Relaxed structures from a DFT study of the aqueous equilibrium [GeF5(H2O)]⁻ + F⁻ ⇌ [GeF6]²⁻ + H2O

They can include metastable forms and fragments. Learned potentials proposed many of the starting structures.

A dissolved species (6 F and 1 Ge atoms, charge -2, singlet), relaxed in B3LYP-D4 in a continuum of water:
7
pbc="F F F"
Ge 0 0 0
F 1.405 -1.168 0.163
F -0.941 -1.263 -0.939
F -0.711 -0.638 1.566
F 0.711 0.638 -1.566
F -1.405 1.168 -0.163
F 0.941 1.263 0.939

A dissolved species with 12 outer waters (6 F, 1 Ge, 24 H and 12 O atoms, charge -2, singlet), relaxed in B3LYP-D4 in a continuum of water:
43
pbc="F F F"
Ge -0.945 -0.43 1.82
F 0.53 -1.189 2.582
F -1.533 -2.071 1.281
F -1.844 -0.583 3.398
F -0.038 -0.222 0.251
F -2.412 0.357 1.067
F -0.334 1.24 2.335
O -1.427 -0.918 -3.043
H -0.574 -0.472 -3.227
H -1.224 -1.659 -2.421
O 0.867 0.714 -3.418
H 1.222 1.044 -4.256
H 0.493 1.505 -2.939
O 1.713 -3.356 -1.131
H 1.903 -2.429 -1.4
H 1.923 -3.336 -0.168
O -1.023 -3.015 -1.28
H -1.242 -2.674 -0.39
H -0.053 -3.201 -1.233
O 2.457 -2.872 1.529
H 3.128 -2.228 1.204
H 1.747 -2.311 1.901
O 1.096 2.724 0.464
H 1.096 3.611 0.854
H 0.619 2.168 1.113
O -0.283 2.668 -1.959
H -1.126 2.186 -1.774
H 0.188 2.702 -1.094
O -2.062 3.373 2.587
H -1.425 2.65 2.412
H -2.502 3.522 1.736
O 4.185 -0.982 0.371
H 3.543 -0.77 -0.348
H 4.931 -1.408 -0.077
O -2.552 1.134 -1.572
H -2.513 0.851 -0.636
H -2.21 0.359 -2.083
O 2.094 -0.611 -1.367
H 1.81 -0.13 -2.179
H 1.361 -0.462 -0.734
O -3.506 1.528 4.199
H -2.972 0.747 3.956
H -3.104 2.248 3.668

A dissolved species (5 F, 1 Ge, 2 H and 1 O atoms, charge -1, singlet), relaxed in B3LYP-D4 in a continuum of water:
9
pbc="F F F"
Ge -0.177 -0.606 0.109
F -0.793 -2.215 0.627
F -0.627 -0.842 -1.628
F 1.492 -1.216 -0.234
F -1.762 0.23 0.389
F 0.356 -0.127 1.775
O 0.552 1.236 -0.503
H -0.149 1.88 -0.711
H 1.108 1.66 0.177

A dissolved species with 12 outer waters (5 F, 1 Ge, 26 H and 13 O atoms, charge -1, singlet), relaxed in B3LYP-D4 in a continuum of water:
45
pbc="F F F"
Ge 1.444 -1.022 -0.307
F 2.096 -2.449 0.616
F -0.138 -1.876 -0.584
F 2.091 -1.705 -1.867
F 0.782 -0.346 1.272
F 2.972 -0.074 -0.055
O 0.734 0.49 -1.269
H -0.27 0.514 -1.424
H 0.992 1.416 -0.945
O 3.927 1.521 -2.19
H 3.471 1.037 -2.913
H 3.649 1.036 -1.391
O -1.812 0.796 -1.656
H -2.072 0.751 -2.589
H -2.415 0.169 -1.166
O -1.828 -0.395 2.038
H -1.819 -1.123 2.707
H -0.915 -0.403 1.682
O 2.565 -0.122 -4.058
H 1.731 0.268 -4.36
H 2.309 -0.723 -3.328
O -1.495 2.376 2.432
H -1.725 1.421 2.401
H -0.512 2.375 2.482
O -3.309 -0.857 -0.18
H -4.204 -0.521 -0.026
H -2.829 -0.727 0.681
O -1.556 -2.536 3.722
H -1.203 -2.281 4.588
H -0.805 -2.988 3.264
O 1.131 2.915 -0.423
H 0.166 3.173 -0.397
H 1.575 3.531 -1.025
O -1.527 3.207 -0.217
H -1.604 2.918 0.726
H -1.741 2.407 -0.743
O -1.26 -2.318 -3.074
H -0.87 -2.148 -2.193
H -2.213 -2.218 -2.935
O 1.324 2.187 2.279
H 1.407 2.599 1.393
H 1.264 1.237 2.065
O 0.435 -3.835 2.332
H 1.028 -3.322 1.744
H 1.029 -4.358 2.891

A dissolved species with 12 outer waters (6 F, 1 Ge, 24 H and 12 O atoms, charge -2, singlet), relaxed in B3LYP-D4 in a continuum of water:
43
pbc="F F F"
Ge -0.143 0.956 -0.683
F 0.586 -0.552 0.013
F -1.447 -0.073 -1.501
F -0.892 2.45 -1.384
F 0.917 0.782 -2.169
F 1.146 1.973 0.139
F -1.221 1.111 0.794
O -1.022 -0.598 2.896
H -1.124 0 2.124
H -1.757 -0.369 3.484
O 1.508 -0.048 3.999
H 0.62 -0.234 3.621
H 2.035 0.294 3.243
O -2.317 -2.383 -0.187
H -1.886 -1.634 -0.643
H -2.968 -1.941 0.408
O 2.999 0.938 1.831
H 2.303 1.288 1.234
H 3.361 0.153 1.348
O -4.125 0.599 -1.078
H -4.617 -0.006 -1.684
H -3.182 0.439 -1.282
O 3.962 -1.138 0.317
H 4.913 -1.288 0.421
H 3.866 -0.665 -0.553
O -3.906 -3.386 -2.161
H -4.369 -4.159 -1.805
H -3.321 -3.071 -1.423
O 3.608 0.268 -1.979
H 4.008 1.151 -1.788
H 2.647 0.44 -2.055
O 4.71 2.727 -1.388
H 4.851 2.777 -0.409
H 5.588 2.846 -1.778
O -4.182 -0.873 1.239
H -4.245 -0.285 0.443
H -5.052 -1.294 1.307
O 4.923 2.816 1.345
H 4.254 2.125 1.593
H 5.768 2.478 1.677
O -5.472 -1.209 -2.692
H -6.358 -1.366 -2.333
H -4.967 -2.04 -2.501
